Relaxed structures from a DFT study of CH2CHC adsorbed on Al-terminated Al3Ti(110)

They can include metastable forms and reference structures, such as a clean host or a free molecule. Learned potentials proposed many of the starting structures, and made any amorphous part.

A slab (Al66C3H3Ti18), relaxed in rev-vdW-DF2 with the first 48 atoms held:
90
Lattice="10.842 0 0 -2.7105 12.9145 0 0 0 25" pbc="T T F"
Al 1.355 2.152 6
Al 4.066 2.152 6
Al 6.776 2.152 6
Al 9.487 2.152 6
Al -1.355 6.457 6
Al 1.355 6.457 6
Al 4.066 6.457 6
Al 6.776 6.457 6
Al -1.355 10.762 6
Al 1.355 10.762 6
Al 4.066 10.762 6
Al 6.776 10.762 6
Al 0 0 7.355
Ti 2.711 0 7.355
Al 5.421 0 7.355
Ti 8.132 0 7.355
Ti 0 4.305 7.355
Al 2.71 4.305 7.355
Ti 5.421 4.305 7.355
Al 8.132 4.305 7.355
Al 0 8.61 7.355
Ti 2.711 8.61 7.355
Al 5.421 8.61 7.355
Ti 8.131 8.61 7.355
Al 1.355 2.152 8.71
Al 4.066 2.152 8.71
Al 6.776 2.152 8.71
Al 9.487 2.152 8.71
Al -1.355 6.457 8.71
Al 1.355 6.457 8.71
Al 4.066 6.457 8.71
Al 6.776 6.457 8.71
Al -1.355 10.762 8.71
Al 1.355 10.762 8.71
Al 4.066 10.762 8.71
Al 6.776 10.762 8.71
Ti 0 0 10.066
Al 2.711 0 10.066
Ti 5.421 0 10.066
Al 8.132 0 10.066
Al 0 4.305 10.066
Ti 2.71 4.305 10.066
Al 5.421 4.305 10.066
Ti 8.132 4.305 10.066
Ti 0 8.61 10.066
Al 2.711 8.61 10.066
Ti 5.421 8.61 10.066
Al 8.131 8.61 10.066
Al 6.781 2.139 11.353
Al 1.365 2.153 11.38
Al 9.488 2.154 11.406
Al -1.346 6.458 11.401
Al 1.359 6.455 11.389
Al 4.079 6.454 11.435
Al 6.777 6.452 11.44
Al -1.356 10.759 11.412
Al 1.353 10.763 11.412
Al 4.062 10.758 11.408
Al 6.772 10.751 11.409
Al 4.078 2.166 11.48
Ti 2.705 0.004 12.803
Ti 0.015 4.289 12.762
Al 2.689 4.262 12.822
Ti 2.712 8.586 12.79
Ti 8.131 8.588 12.793
Ti 5.427 12.9 12.778
Al 8.186 4.29 12.871
Ti 5.458 4.356 12.865
Al 5.421 8.595 12.935
Al 5.416 0.026 13.032
Al 0.002 8.607 12.964
Al 8.129 12.871 12.965
Al 1.32 2.108 14.021
Al 6.838 2.144 13.954
Al 1.318 6.421 14.037
Al 9.499 2.124 14.057
Al -1.316 6.423 14.058
Al 4.062 10.749 14.06
Al 6.777 10.744 14.066
Al -1.349 10.75 14.072
Al 1.36 10.753 14.066
Al 4.027 2.148 14.244
Al 3.95 6.546 14.159
Al 6.891 6.578 14.174
C 5.418 5.398 14.8
C 5.454 4.193 15.509
C 4.297 3.384 15.923
H 6.429 3.847 15.897
H 3.367 3.961 16.029
H 4.488 2.756 16.805

A slab (Al66C3H3Ti18), relaxed in rev-vdW-DF2 with the first 48 atoms held:
90
Lattice="10.842 0 0 -2.7105 12.9145 0 0 0 25" pbc="T T F"
Al 1.355 2.152 6
Al 4.066 2.152 6
Al 6.776 2.152 6
Al 9.487 2.152 6
Al -1.355 6.457 6
Al 1.355 6.457 6
Al 4.066 6.457 6
Al 6.776 6.457 6
Al -1.355 10.762 6
Al 1.355 10.762 6
Al 4.066 10.762 6
Al 6.776 10.762 6
Al 0 0 7.355
Ti 2.711 0 7.355
Al 5.421 0 7.355
Ti 8.132 0 7.355
Ti 0 4.305 7.355
Al 2.71 4.305 7.355
Ti 5.421 4.305 7.355
Al 8.132 4.305 7.355
Al 0 8.61 7.355
Ti 2.711 8.61 7.355
Al 5.421 8.61 7.355
Ti 8.131 8.61 7.355
Al 1.355 2.152 8.71
Al 4.066 2.152 8.71
Al 6.776 2.152 8.71
Al 9.487 2.152 8.71
Al -1.355 6.457 8.71
Al 1.355 6.457 8.71
Al 4.066 6.457 8.71
Al 6.776 6.457 8.71
Al -1.355 10.762 8.71
Al 1.355 10.762 8.71
Al 4.066 10.762 8.71
Al 6.776 10.762 8.71
Ti 0 0 10.066
Al 2.711 0 10.066
Ti 5.421 0 10.066
Al 8.132 0 10.066
Al 0 4.305 10.066
Ti 2.71 4.305 10.066
Al 5.421 4.305 10.066
Ti 8.132 4.305 10.066
Ti 0 8.61 10.066
Al 2.711 8.61 10.066
Ti 5.421 8.61 10.066
Al 8.131 8.61 10.066
Al 1.369 2.172 11.401
Al 4.076 2.158 11.396
Al 6.777 2.155 11.413
Al 9.478 2.154 11.401
Al 9.476 6.449 11.412
Al 1.346 6.456 11.409
Al 4.059 6.456 11.409
Al 6.773 6.466 11.413
Al -1.353 10.744 11.406
Al 1.357 10.757 11.372
Al 4.056 10.764 11.412
Al 6.765 10.759 11.386
Ti 8.085 -0.001 12.771
Al 10.714 0.001 12.8
Ti 0 4.28 12.806
Ti 5.427 4.321 12.775
Ti 2.713 8.594 12.766
Ti 8.128 8.652 12.796
Ti -0.044 12.912 12.828
Al 0.014 8.566 12.947
Al 5.403 0.017 12.984
Al 2.727 4.333 12.959
Al 8.129 4.327 12.968
Al 5.417 8.584 12.952
Al 4.096 2.226 14.04
Al 1.396 10.703 13.984
Al 6.723 10.721 14.024
Al 1.355 2.162 14.107
Al 6.769 2.161 14.065
Al 9.441 2.173 14.056
Al 1.367 6.433 14.072
Al -1.355 6.473 14.077
Al 4.076 6.461 14.07
Al 6.789 6.472 14.069
Al 4.057 10.759 14.056
C 1.304 0.038 14.33
Al -1.328 10.729 14.251
C -1.837 12.494 15.635
H 7.952 12.621 15.938
H 0.064 11.762 16.351
C -1.02 11.747 16.47
H -1.421 11.313 17.387
